Relaxed structures from a DFT study of these cases:
- bulk wurtzite Al0.67Sc0.33N; ordered alloy with zigzag chains of the rarer cation, stress-free
- bulk fcc Pt; stress-free
- a shorted capacitor of wurtzite Al0.67Sc0.33N (0001) between Pt(111) electrodes; 8 cation planes thick, ordered alloy with zigzag chains of the rarer cation, fcc Pt strained to fit the film, abrupt single-domain model

They can include metastable forms, forms that only their symmetry keeps from distorting, and reference structures, such as a clean host or a free molecule. Many lattices were held, and may come from another functional. Learned potentials proposed many of the starting structures, and made any amorphous part.

A periodic stack of film and electrode (16 Al, 25 N, 20 Pt and 8 Sc atoms), relaxed in r2SCAN+rVV10 with its third lattice vector free:
69
Lattice="5.6364 0 0 -2.8182 4.9051 0 -0.9185 0.0103 31.7894" pbc="T T T"
N 2.902 1.793 1.864
N 0.083 3.142 1.866
N 5.494 0.016 1.973
Sc 1.93 0.016 2.372
Al -0.947 1.683 2.442
Al 1.871 3.253 2.44
N -1.021 1.788 4.327
N 1.797 3.149 4.326
N 2.019 0.016 4.526
Sc -0.065 0.016 4.866
Al 2.833 1.699 4.926
Al 0.016 3.238 4.927
N 2.908 1.799 6.809
N 0.091 3.141 6.809
N -0.14 0.017 7.014
Sc 1.95 0.017 7.335
Al -0.95 1.7 7.414
Al 1.868 3.24 7.418
N -1.027 1.8 9.287
N 1.791 3.141 9.293
N 2.024 0.018 9.507
Sc -0.075 0.02 9.821
Al 2.838 1.708 9.901
Al 0.016 3.231 9.901
N 2.925 1.814 11.773
N 0.098 3.12 11.773
N -0.153 0.018 11.994
Sc 1.965 0.016 12.243
Al -0.952 1.706 12.414
Al 1.865 3.229 12.39
N -1.026 1.808 14.312
N 1.791 3.117 14.266
N 2.062 0.011 14.357
Sc -2.834 4.898 14.697
Al 2.809 1.667 14.874
Al 0.024 3.276 14.874
N 2.852 1.752 16.777
N 0.072 3.19 16.776
N -2.929 4.893 16.807
Al -0.941 1.648 17.174
Al 1.879 3.276 17.354
Sc 1.885 0.007 17.492
N -0.956 1.666 19.06
Pt 1.86 3.292 19.964
Pt 0.52 0.842 20.093
Pt 3.233 0.794 20.086
Pt -0.987 3.377 20.058
Pt 1.87 0.019 22.341
Pt 0.473 2.487 22.378
Pt 3.272 2.471 22.378
Pt 1.876 4.911 22.382
Pt 1.877 1.647 24.611
Pt -0.944 1.666 24.634
Pt -2.349 4.109 24.617
Pt 0.469 4.102 24.609
Pt 3.226 0.819 26.819
Pt 0.492 0.897 26.834
Pt -0.929 3.309 26.884
Pt 1.934 3.251 26.851
Pt 4.687 0.042 28.865
Pt 3.363 2.352 29.176
Pt 0.557 2.615 29.181
Pt -1.113 4.914 29.246
N 3.656 1.875 31.189
N 0.836 3.078 31.196
N 1.192 0.024 31.367
Sc 4.676 0.024 31.53
Al 1.912 1.69 31.774
Al -0.908 3.261 31.777

A periodic stack of film and electrode (16 Al, 25 N, 20 Pt and 8 Sc atoms), relaxed in r2SCAN+rVV10 with its third lattice vector free:
69
Lattice="5.6364 0 0 -2.8182 4.9051 0 -0.1265 -2.3589 31.7924" pbc="T T T"
N 2.978 1.851 1.836
N 0.146 3.066 1.837
N 5.48 0.009 1.974
Sc 1.966 0.01 2.24
Al 1.905 3.245 2.45
Al -0.911 1.673 2.468
N -0.98 1.779 4.337
N 1.837 3.135 4.324
N 2.062 0.006 4.483
Sc -0.008 0.003 4.838
Al 2.869 1.677 4.909
Al 0.052 3.241 4.907
N 2.948 1.786 6.795
N 0.132 3.136 6.794
N -0.095 0.007 7.006
Sc 1.994 0.008 7.315
Al -0.908 1.692 7.391
Al 1.909 3.229 7.394
N -0.986 1.795 9.274
N 1.832 3.129 9.276
N 2.069 0.009 9.488
Sc -0.028 0.01 9.777
Al 2.877 1.695 9.878
Al 0.058 3.229 9.879
N 2.957 1.798 11.757
N 0.138 3.127 11.757
N -0.103 0.01 11.954
Sc 1.993 0.01 12.24
Al -0.906 1.692 12.36
Al 1.912 3.232 12.359
N -0.98 1.794 14.24
N 1.838 3.131 14.241
N 2.076 0.01 14.404
Sc -0.008 0.011 14.723
Al 2.876 1.683 14.831
Al 0.057 3.242 14.833
N 2.948 1.787 16.715
N 0.129 3.14 16.718
N -0.117 0.011 16.89
Sc 1.981 0.012 17.316
Al -0.908 1.687 17.329
Al 1.913 3.24 17.321
Pt 0.204 0.044 19.693
Pt -1.204 2.477 19.724
Pt 1.618 2.491 19.716
Pt 3.027 0.04 19.794
Pt 1.607 -0.788 22.032
Pt 4.452 -0.798 22.008
Pt 0.198 1.653 22.027
Pt 3.021 1.667 22.05
Pt 3.032 -1.609 24.239
Pt 0.226 -1.601 24.264
Pt -1.194 0.841 24.267
Pt 1.624 0.858 24.283
Pt 0.213 0.033 26.484
Pt 3.064 0.027 26.48
Pt -1.186 2.479 26.516
Pt 1.638 2.526 26.489
Pt 1.664 -0.837 28.717
Pt 0.186 1.731 28.752
Pt 3.107 1.742 28.775
Pt 4.467 -0.726 28.909
N 1.644 0.835 29.821
N 4.467 -0.55 31.039
N 1.62 0.721 31.176
Sc -0.116 -2.305 31.574
N 1.896 -2.346 31.71
Al 2.762 -0.74 31.781
Al -0.206 0.878 31.784
